Relaxed structures from a DFT study of interstitial F in amorphous In-Ga-Zn oxide (In:Ga:Zn = 10:1:1)

They can include metastable forms and reference structures, such as a clean host or a free molecule. Learned potentials proposed many of the starting structures, and made any amorphous part.

A periodic cell (FGa6In60O105Zn6, charge -1), relaxed in r2SCAN:
178
Lattice="13.3499 0 0 0 13.3499 0 0 0 13.3499" pbc="T T T"
O 7.328 3.686 0.131
O 3.588 3.511 0.16
O 11.666 11.121 0.345
In 10.362 12.847 0.277
O 9.567 5.867 0.435
Zn 0.579 0.491 0.619
In 7.561 1.55 0.632
O 0.342 4.089 0.709
O 6.212 9.769 0.733
In 4.012 1.472 0.947
In 12.155 2.676 1.032
In 2.2 5.039 0.991
O 0.786 9.146 0.955
O 3.989 12.59 1.084
O 1.413 12.184 1.212
In 12.737 7.512 1.315
O 5.649 5.444 1.463
Zn 13.33 10.922 1.482
In 10.356 9.604 1.607
O 4.038 7.907 1.674
O 8.646 10.585 1.652
In 5.708 11.652 1.732
O 7.197 13.161 1.832
O 5.435 2.406 2.244
Ga 9.648 6.231 2.213
O 13.21 1.333 2.312
O 1.151 6.699 2.262
O 10.217 13.155 2.296
In 6.917 4.174 2.4
O 9.122 7.976 2.434
In 2.244 8.624 2.385
O 10.954 3.416 2.519
In 7.289 9.021 2.482
O 7.986 2.334 2.642
O 2.865 1.51 2.728
O 11.474 6.299 2.673
O 11.943 9.025 2.782
O 3.173 4.924 2.888
In 2.83 12.478 3.011
In 4.742 6.466 3.067
O 12.849 11.781 3.231
In 8.637 12.051 3.151
O 8.595 5.206 3.336
O 2.977 10.337 3.414
In 11.863 0.225 3.522
O 6.73 10.77 3.462
In 6.423 1.006 3.556
O 6.457 7.492 3.612
O 4.933 12.762 3.583
In 4.056 3.149 3.701
O 0.684 3.907 3.718
In 12.128 4.589 3.847
In 9.583 2.695 3.902
In 1.227 1.916 3.982
O 5.616 4.631 4.153
In 1.695 5.803 4.175
O 3.133 7.601 4.201
Zn 12.044 7.562 4.175
F 0.621 8.976 4.44
O 9.896 10.875 4.436
In 11.939 10.456 4.464
O 10.377 0.965 4.815
O 7.682 13.083 4.776
In 7.955 6.715 4.857
Ga 3.36 9.29 4.945
O 2.154 13.244 4.887
O 13.04 6.15 5.039
O 5.38 1.979 5.108
O 13.038 1.112 5.182
In 5.936 11.745 5.206
O 2.78 2.593 5.362
O 11.001 3.673 5.357
O 8.213 2.987 5.485
O 7.958 8.655 5.651
O 11.739 8.69 5.743
O 9.884 6.355 5.758
O 4.844 10.002 5.802
In 6.307 3.676 5.937
Zn 3.868 0.952 5.989
O 2.173 5.409 6.135
In 9.07 0.433 6.333
In 9.074 10.353 6.283
O 12.819 11.222 6.261
In 0.707 12.895 6.335
O 2.353 9.717 6.435
O 7.258 5.52 6.496
In 9.385 4.338 6.577
In 0.346 9.271 6.641
O 4.656 12.669 6.588
In 11.871 2.127 6.689
Ga 10.659 7.61 6.838
In 6.334 8.913 6.917
O 7.106 10.934 6.969
In 2.881 3.724 7.119
In 0.286 5.67 7.05
O 4.706 7.607 7.115
O 9.994 12.006 7.244
O 9.936 2.095 7.513
O 13.168 3.64 7.473
O 4.93 4.198 7.496
In 3.603 11.08 7.451
O 7.569 0.443 7.692
O 1.01 7.56 7.719
O 9.929 9.038 7.735
O 12.732 0.437 7.786
O 3.729 1.833 7.973
In 5.78 6.06 8.027
O 11.859 6.717 7.961
O 1.915 12.293 8.071
In 2.98 7.833 8.441
In 11.626 11.542 8.433
O 9.424 4.921 8.499
O 13.05 9.846 8.593
O 7.181 8.156 8.738
In 6.718 12.218 8.683
O 7.162 3.061 8.811
O 2.092 4.691 8.798
In 8.573 1.512 9.219
O 2.961 9.813 9.193
O 4.706 11.892 9.187
In 3.145 0.204 9.284
In 5.161 2.852 9.264
In 0.469 3.537 9.501
Ga 13.223 0.659 9.585
In 10.821 5.826 9.631
O 4.333 6.76 9.64
In 13.06 7.909 9.613
In 8.983 9.198 9.571
Ga 8.166 4.401 9.76
O 6.731 5.504 9.816
O 1.542 1.491 9.889
In 1.148 10.899 9.868
O 7.799 10.925 9.982
O 10.124 0.368 10.115
O 12.343 2.175 10.136
O 12.894 12.276 10.053
O 12.667 5.248 10.219
O 10.569 10.634 10.159
O 7.128 0.297 10.338
O 1.623 7.337 10.328
O 10.996 7.811 10.454
O 4.385 1.234 10.641
In 6.414 7.431 10.597
Zn 9.218 12.159 10.643
In 2.883 5.586 10.683
O 9.031 3.026 10.782
O 4.354 3.952 10.929
In 4.172 10.6 10.894
O 9.263 5.608 11.097
O 2.544 12.023 11.058
O 0.174 9.499 11.24
O 1.448 4.028 11.377
O 5.663 9.223 11.355
Ga 5.761 0.247 11.526
In 10.828 1.79 11.489
O 8.287 8.551 11.509
In 2.816 2.479 11.661
In 11.619 10.051 11.859
O 5.566 11.853 12.073
In 13.028 4.877 12.247
In 7.255 10.475 12.183
In 9.755 7.296 12.251
In 1.534 8.165 12.342
O 5.787 6.616 12.381
O 3.163 9.47 12.465
O 9.027 11.649 12.491
O 11.274 3.626 12.639
In 9.195 4.121 12.664
O 2.788 6.339 12.758
O 13.201 6.851 12.779
In 5.344 4.646 12.902
O 2.28 1.005 13.032
O 5.745 1.314 13.009
Zn 2.647 12.276 12.995
O 12.114 0.858 13.134
O 9.429 1.388 13.129
In 4.768 8.271 13.168
O 11.048 8.52 13.312

A periodic cell (FGa6In60O105Zn6, charge -1), relaxed in HSE06:
178
Lattice="13.3499 0 0 0 13.3499 0 0 0 13.3499" pbc="T T T"
O 7.335 3.686 0.124
O 3.601 3.503 0.155
O 11.657 11.11 0.318
In 10.35 12.838 0.279
O 9.557 5.878 0.417
Zn 0.584 0.499 0.63
In 7.568 1.56 0.647
O 0.341 4.071 0.706
O 6.223 9.8 0.735
In 4.024 1.474 0.958
In 12.143 2.672 1.036
In 2.196 5.011 0.99
O 0.792 9.131 0.965
O 3.998 12.586 1.102
O 1.409 12.183 1.217
In 12.749 7.506 1.331
O 5.659 5.434 1.458
Zn 13.323 10.92 1.487
O 4.03 7.893 1.644
In 10.363 9.603 1.588
O 8.675 10.6 1.702
In 5.723 11.677 1.757
O 7.205 13.177 1.858
Ga 9.645 6.252 2.194
O 13.209 1.341 2.308
O 5.443 2.403 2.255
O 1.152 6.693 2.276
O 10.226 13.138 2.288
In 6.923 4.181 2.404
O 9.12 7.994 2.395
In 2.254 8.606 2.379
O 10.962 3.39 2.544
In 7.304 9.05 2.476
O 2.875 1.544 2.727
O 7.986 2.355 2.658
O 11.47 6.294 2.668
O 11.929 9.025 2.785
O 3.174 4.923 2.877
In 4.75 6.474 3.039
In 2.836 12.463 3.009
O 12.785 11.768 3.229
In 8.652 12.07 3.176
O 8.574 5.258 3.319
O 2.976 10.322 3.399
In 11.862 0.238 3.509
O 6.724 10.779 3.463
In 6.428 1.009 3.566
O 6.46 7.512 3.576
O 4.935 12.77 3.591
In 4.059 3.151 3.694
O 0.688 3.893 3.738
In 12.138 4.577 3.837
In 9.582 2.685 3.924
In 1.234 1.898 3.986
O 5.604 4.647 4.133
In 1.701 5.787 4.168
O 3.151 7.599 4.188
Zn 12.057 7.565 4.174
F 0.622 8.945 4.448
In 11.908 10.461 4.484
O 9.878 10.887 4.486
O 10.332 0.934 4.778
In 7.931 6.742 4.846
O 7.677 13.083 4.791
O 2.062 13.235 4.812
Ga 3.364 9.291 4.934
O 13.04 6.136 5.026
O 5.418 2.018 5.105
O 13 1.137 5.156
In 5.936 11.744 5.204
O 2.805 2.578 5.375
O 11.003 3.687 5.356
O 8.228 3.096 5.479
O 7.927 8.658 5.673
O 9.861 6.4 5.771
O 11.75 8.693 5.753
O 4.841 10.005 5.803
In 6.315 3.732 5.91
Zn 3.948 1.008 6.04
O 2.158 5.386 6.126
In 9.041 10.342 6.301
O 12.825 11.215 6.27
In 0.689 12.908 6.319
In 9.12 0.38 6.356
O 2.351 9.746 6.408
In 9.405 4.411 6.549
O 7.22 5.579 6.487
In 0.367 9.269 6.629
O 4.631 12.664 6.551
In 11.886 2.167 6.695
Ga 10.67 7.63 6.855
In 6.312 8.923 6.932
In 0.281 5.678 7.029
O 7.091 10.937 6.982
In 2.901 3.73 7.116
O 4.693 7.625 7.155
O 10.019 11.958 7.264
In 3.59 11.092 7.435
O 9.957 2.032 7.498
O 13.126 3.696 7.504
O 4.944 4.193 7.489
O 7.615 0.411 7.701
O 12.836 0.558 7.746
O 1.027 7.553 7.705
O 9.92 9.045 7.757
O 3.756 1.835 7.994
In 5.75 6.06 8.028
O 11.863 6.722 7.966
O 1.926 12.303 8.057
In 11.608 11.412 8.443
O 9.457 4.884 8.491
In 2.973 7.83 8.473
O 13.063 9.804 8.587
In 6.711 12.229 8.696
O 2.115 4.63 8.813
O 7.152 8.212 8.758
O 7.155 3.054 8.854
In 8.576 1.512 9.219
O 2.951 9.813 9.183
O 4.697 11.886 9.162
In 3.141 0.204 9.286
In 5.161 2.849 9.28
In 0.463 3.523 9.507
Ga 13.23 0.655 9.554
In 10.837 5.808 9.629
O 4.316 6.736 9.645
In 13.068 7.892 9.608
In 8.935 9.219 9.571
Ga 8.175 4.403 9.747
O 6.768 5.547 9.775
O 1.549 1.472 9.904
In 1.152 10.893 9.858
O 7.802 10.952 9.988
O 12.89 12.256 9.953
O 10.098 0.384 10.154
O 12.359 2.149 10.163
O 12.656 5.205 10.24
O 10.565 10.594 10.195
O 7.087 0.323 10.314
O 1.61 7.307 10.322
O 11.048 7.77 10.47
In 6.401 7.434 10.597
O 4.367 1.234 10.652
In 2.877 5.556 10.685
Zn 9.237 12.153 10.671
O 9.043 3.037 10.781
O 4.369 3.947 10.937
In 4.164 10.595 10.879
O 9.274 5.609 11.081
O 2.535 11.999 11.059
O 0.192 9.491 11.231
O 1.446 4.005 11.377
O 5.67 9.234 11.352
Ga 5.751 0.256 11.528
In 10.828 1.795 11.503
O 8.291 8.546 11.496
In 2.816 2.472 11.666
In 11.644 10 11.867
O 5.545 11.853 12.036
In 9.759 7.294 12.23
In 7.237 10.496 12.171
In 13.035 4.869 12.256
In 1.534 8.13 12.338
O 5.751 6.623 12.368
O 3.168 9.418 12.424
O 8.982 11.663 12.514
In 9.191 4.135 12.65
O 11.265 3.627 12.657
O 2.742 6.292 12.749
O 13.201 6.836 12.804
In 5.341 4.652 12.908
O 2.297 1.007 13.043
O 5.759 1.284 13.033
Zn 2.651 12.293 13.002
O 12.1 0.861 13.147
O 9.419 1.368 13.133
In 4.789 8.301 13.168
O 11.04 8.51 13.306
